Relaxed crystal structures

V4IrGaC2 (P-6m2), relaxed in r2SCAN:
{"group": "P-6m2", "cell": {"a": 2.872, "c": 12.924}, "sites": [["V", "2g", 0, 0, 0.3361], ["V", "2h", "1/3", "2/3", 0.1626], ["Ir", "1a", 0, 0, 0], ["Ga", "1d", "1/3", "2/3", 0.5], ["C", "2i", "2/3", "1/3", 0.2499]]}

VW2Ir4Ga (Pmm2), relaxed in r2SCAN:
{"group": "Pmm2", "cell": {"a": 4.401, "b": 5.516, "c": 4.78}, "sites": [["Ga", "1a", 0, 0, 0.833], ["V", "1b", 0, 0.5, 0.8416], ["Ir", "2g", 0, 0.2505, 0.3514], ["W", "1c", 0.5, 0, 0.1891], ["W", "1d", 0.5, 0.5, 0.2002], ["Ir", "2h", 0.5, 0.2483, 0.7132]]}

VW4GaB2 (I4/mcm), relaxed in r2SCAN:
{"group": "I4/mcm", "cell": {"a": 6.014, "c": 11.022}, "sites": [["W", "16l", 0.163, 0.663, 0.1364], ["V", "4c", 0, 0, 0], ["Ga", "4a", 0, 0, 0.25], ["B", "8h", 0.3715, 0.8715, 0]]}

W4CrGaB2 (I4/mcm), relaxed in r2SCAN:
{"group": "I4/mcm", "cell": {"a": 5.995, "c": 10.988}, "sites": [["W", "16l", 0.1627, 0.6627, 0.1364], ["Cr", "4c", 0, 0, 0], ["Ga", "4a", 0, 0, 0.25], ["B", "8h", 0.3699, 0.8699, 0]]}

W4CrGaB2 (I4/mcm), no spin, relaxed in r2SCAN:
{"group": "I4/mcm", "cell": {"a": 5.976, "c": 11}, "sites": [["W", "16l", 0.1629, 0.6629, 0.136], ["Cr", "4c", 0, 0, 0], ["Ga", "4a", 0, 0, 0.25], ["B", "8h", 0.3695, 0.8695, 0]]}

W4MoGaB2 (I4/mcm), relaxed in r2SCAN:
{"group": "I4/mcm", "cell": {"a": 6.099, "c": 11.047}, "sites": [["W", "16l", 0.1582, 0.6582, 0.1386], ["Mo", "4c", 0, 0, 0], ["Ga", "4a", 0, 0, 0.25], ["B", "8h", 0.3693, 0.8693, 0]]}

VW2GaB4 (Pmmm), relaxed in r2SCAN:
{"group": "Pmmm", "cell": {"a": 3.105, "b": 3.031, "c": 8.395}, "sites": [["V", "1c", 0, 0, 0.5], ["W", "2r", 0, 0.5, 0.1989], ["Ga", "1b", 0.5, 0, 0], ["B", "2t", 0.5, 0.5, 0.397], ["B", "2s", 0.5, 0, 0.2881]]}

VW2AlB4 (Pmmm), no spin, relaxed in r2SCAN:
{"group": "Pmmm", "cell": {"a": 3.106, "b": 3.031, "c": 8.372}, "sites": [["V", "1c", 0, 0, 0.5], ["W", "2r", 0, 0.5, 0.1998], ["Al", "1b", 0.5, 0, 0], ["B", "2t", 0.5, 0.5, 0.3971], ["B", "2s", 0.5, 0, 0.2845]]}

Ta4GaC3 (P63/mmc), no spin, relaxed in r2SCAN:
{"group": "P6_3/mmc", "cell": {"a": 3.137, "c": 23.811}, "sites": [["Ta", "4f", "1/3", "2/3", 0.0561], ["Ta", "4e", 0, 0, 0.159], ["Ga", "2c", "1/3", "2/3", 0.25], ["C", "2a", 0, 0, 0], ["C", "4f", "2/3", "1/3", 0.1092]]}

WNi2Ir4Ga (P4/mmm), relaxed in r2SCAN:
{"group": "P4/mmm", "cell": {"a": 3.858, "c": 7.217}, "sites": [["W", "1a", 0, 0, 0], ["Ga", "1b", 0, 0, 0.5], ["Ni", "1c", 0.5, 0.5, 0], ["Ni", "1d", 0.5, 0.5, 0.5], ["Ir", "4i", 0, 0.5, 0.2491]]}

WCo2Ir4Ga (P4/mmm), relaxed in r2SCAN:
{"group": "P4/mmm", "cell": {"a": 3.885, "c": 7.191}, "sites": [["W", "1a", 0, 0, 0], ["Ga", "1b", 0, 0, 0.5], ["Co", "1c", 0.5, 0.5, 0], ["Co", "1d", 0.5, 0.5, 0.5], ["Ir", "4i", 0, 0.5, 0.25]]}

WCo2Ir4Ga (P4/mmm), no spin, relaxed in r2SCAN:
{"group": "P4/mmm", "cell": {"a": 3.825, "c": 7.285}, "sites": [["W", "1a", 0, 0, 0], ["Ga", "1b", 0, 0, 0.5], ["Co", "1c", 0.5, 0.5, 0], ["Co", "1d", 0.5, 0.5, 0.5], ["Ir", "4i", 0, 0.5, 0.2495]]}

W2NiIr4Ga (P4/mmm), relaxed in r2SCAN:
{"group": "P4/mmm", "cell": {"a": 3.947, "c": 7.212}, "sites": [["W", "1a", 0, 0, 0], ["Ga", "1b", 0, 0, 0.5], ["W", "1c", 0.5, 0.5, 0], ["Ni", "1d", 0.5, 0.5, 0.5], ["Ir", "4i", 0, 0.5, 0.2585]]}

W2NiIr4Ga (I4/mmm), relaxed in r2SCAN:
{"group": "I4/mmm", "cell": {"a": 3.95, "c": 14.439}, "sites": [["Ga", "2a", 0, 0, 0], ["Ni", "2b", 0, 0, 0.5], ["W", "4e", 0, 0, 0.2489], ["Ir", "8g", 0, 0.5, 0.121]]}

W2CoIr4Ga (P4/mmm), relaxed in r2SCAN:
{"group": "P4/mmm", "cell": {"a": 3.978, "c": 7.199}, "sites": [["W", "1a", 0, 0, 0], ["Ga", "1b", 0, 0, 0.5], ["W", "1c", 0.5, 0.5, 0], ["Co", "1d", 0.5, 0.5, 0.5], ["Ir", "4i", 0, 0.5, 0.2575]]}
